Relaxed surfaces of GaTiZnN3 (P21)

Miller indices refer to the conventional cell with roughly a = 6.5 Å, b = 5.2 Å, c = 8.6 Å, beta = 100.7°. A slab's termination, or an adsorbate's site, needn't be the most stable one. Unless it was free, the lattice is the bulk crystal's, which may come from another functional.

A (101) slab (12 Ga, 36 N, 12 Ti and 12 Zn atoms), relaxed in r2SCAN:
72
Lattice="5.1986 0 0 0 11.6705 0 0 0 28.4169" pbc="T T F"
N 0.562 4.712 7.382
Zn 2.447 4.854 7.592
N 3.24 6.581 7.951
Ga 5.05 6.27 8.068
N 0.613 1.561 8.185
Zn 2.505 1.635 8.422
Ti 0.029 3.334 8.543
N 3.291 3.394 8.691
N 0.672 10.152 8.985
Ga 2.48 10.174 9.278
Ti 0.03 0.221 9.361
N 3.285 0.184 9.497
Ti 2.609 7.005 9.635
N 0.672 7.062 9.595
Ga 0.007 8.792 10.158
N 3.276 8.752 10.177
N 0.707 3.809 10.337
Ti 2.611 3.851 10.458
N 3.172 5.625 10.903
Zn 0.03 5.612 10.955
N 0.654 0.61 11.185
Ga 2.59 0.717 11.305
Zn 0.013 2.468 11.713
N 3.162 2.51 11.755
N 0.563 9.179 12.005
Zn 2.602 9.196 12.078
Ga 0.016 10.998 12.489
N 3.258 11.07 12.559
N 0.589 6.048 12.842
Zn 2.639 6.018 12.806
Ti 0.036 7.835 13.285
N 3.313 7.844 13.402
N 0.654 2.93 13.61
Ga 2.608 2.891 13.586
Ti 0.022 4.681 14.076
N 3.296 4.623 14.158
Ti 2.621 11.437 14.341
N 0.697 11.496 14.259
N 3.254 1.518 14.806
Ga 0.009 1.557 14.831
N 0.714 8.274 15.015
Ti 2.636 8.284 15.132
Zn 0.04 10.1 15.611
N 3.188 10.071 15.575
N 0.658 5.049 15.858
Ga 2.615 5.12 15.928
Zn 0.003 6.923 16.339
N 3.162 6.939 16.412
N 0.563 1.938 16.662
Zn 2.613 1.98 16.704
Ga 5.189 3.731 17.112
N 3.253 3.838 17.231
N 0.573 10.494 17.514
Zn 2.63 10.506 17.462
Ti 0.012 0.597 17.959
N 3.307 0.639 18.08
N 0.677 7.366 18.24
Ga 2.606 7.326 18.259
Ti 0.009 9.114 18.782
N 3.271 9.056 18.822
N 0.686 4.264 18.92
Ti 2.629 4.227 19.056
Ga 5.079 5.944 19.139
N 3.271 5.967 19.432
N 0.691 1.054 19.726
Ti 2.628 1.114 19.874
Zn 5.105 2.813 19.995
N 3.212 2.887 20.232
Ga 2.451 9.848 20.348
N 0.641 9.538 20.466
Zn 5.046 11.264 20.825
N 3.161 11.407 21.035

A (100) slab (8 Ga, 24 N, 8 Ti and 8 Zn atoms), relaxed in r2SCAN with the first 17 atoms held:
48
Lattice="5.1986 0 0 0 8.5937 0 0 0 26.6327" pbc="T T F"
N 3.236 7.717 10.932
N 0.694 4.029 11.482
Ti 2.616 3.989 11.578
Zn 5.186 2.144 11.904
N 3.141 2.158 11.926
Ti 2.602 7.064 12.623
N 0.677 7.158 12.6
N 3.172 5.247 12.921
Zn 0.023 5.254 12.958
N 0.637 1.524 13.73
Ga 2.589 1.503 13.674
N 3.236 8.284 13.968
Ga 5.188 8.305 14.023
Zn 2.622 4.554 14.739
N 0.573 4.562 14.776
N 3.277 2.65 15.097
Ti 0.003 2.744 15.075
N 0.65 0.277 7.429
Ga 2.473 0.05 7.628
N 3.235 6.984 7.607
Ga 5.012 7.259 7.905
N 0.591 3.339 8.471
N 3.261 1.424 8.736
Ti 0.005 1.558 8.683
Zn 2.5 3.232 8.656
Zn 2.585 6.394 9.406
N 0.558 6.428 9.457
Ti 0.022 4.584 9.762
N 3.294 4.544 9.874
N 0.624 0.888 10.425
Ga 2.572 0.899 10.552
Ga 5.191 7.697 10.861
N 0.546 7.66 15.769
Zn 2.598 7.666 15.817
Ti 5.194 5.832 16.105
N 3.293 5.786 16.227
N 0.646 2.108 16.781
Ga 2.592 2.159 16.892
Ga 0.013 0.328 17.181
N 3.26 0.367 17.301
N 0.67 5.249 17.834
Zn 5.038 3.471 17.964
Ti 2.612 5.193 17.975
N 3.141 3.423 18.216
N 0.795 8.342 18.852
Zn 5.094 6.642 18.996
Ti 2.601 8.297 18.967
N 3.176 6.556 19.238

A (001) slab (8 Ga, 24 N, 8 Ti and 8 Zn atoms), relaxed in r2SCAN:
48
Lattice="5.1986 0 0 0 6.44 0 0 0 29.7651" pbc="T T F"
N 3.232 1.684 7.363
N 3.229 4.771 7.403
Ga 5.016 1.607 7.666
Ga 5.019 4.82 7.659
Zn 2.568 0.014 8.13
N 0.653 3.215 8.171
Ti 2.609 3.217 8.205
N 0.574 6.431 8.301
N 3.173 3.167 10.132
Zn 0.001 3.208 10.218
Ti 0.039 6.422 10.234
N 3.341 0.07 10.251
N 0.711 1.535 11.076
Ti 2.654 1.624 11.109
Zn 2.66 4.823 11.141
N 0.602 4.864 11.182
Zn 0.006 1.599 13.02
N 3.165 1.629 12.991
Ti 0.026 4.825 13.029
N 3.302 4.832 13.107
Ga 2.616 0.017 13.947
Ga 2.614 3.218 13.961
N 0.66 3.275 13.965
N 0.662 6.364 13.981
N 3.261 0.076 15.784
Ga 0.015 3.222 15.804
N 3.26 3.165 15.8
Ga 0.017 6.423 15.819
N 0.703 1.608 16.658
Ti 2.625 1.615 16.736
Zn 2.605 4.841 16.745
N 0.565 4.811 16.774
Zn 0.06 1.617 18.624
N 3.201 1.576 18.583
Ti 0.054 4.816 18.656
N 3.311 4.905 18.689
Ti 2.638 0.018 19.531
Zn 2.601 3.232 19.547
N 0.742 6.37 19.514
N 0.573 3.273 19.633
N 3.173 0.01 21.464
Ti 0.01 3.223 21.56
N 3.252 3.225 21.594
Zn 5.167 6.426 21.635
Ga 2.42 1.62 22.106
Ga 2.417 4.833 22.099
N 0.63 1.669 22.362
N 0.633 4.756 22.402
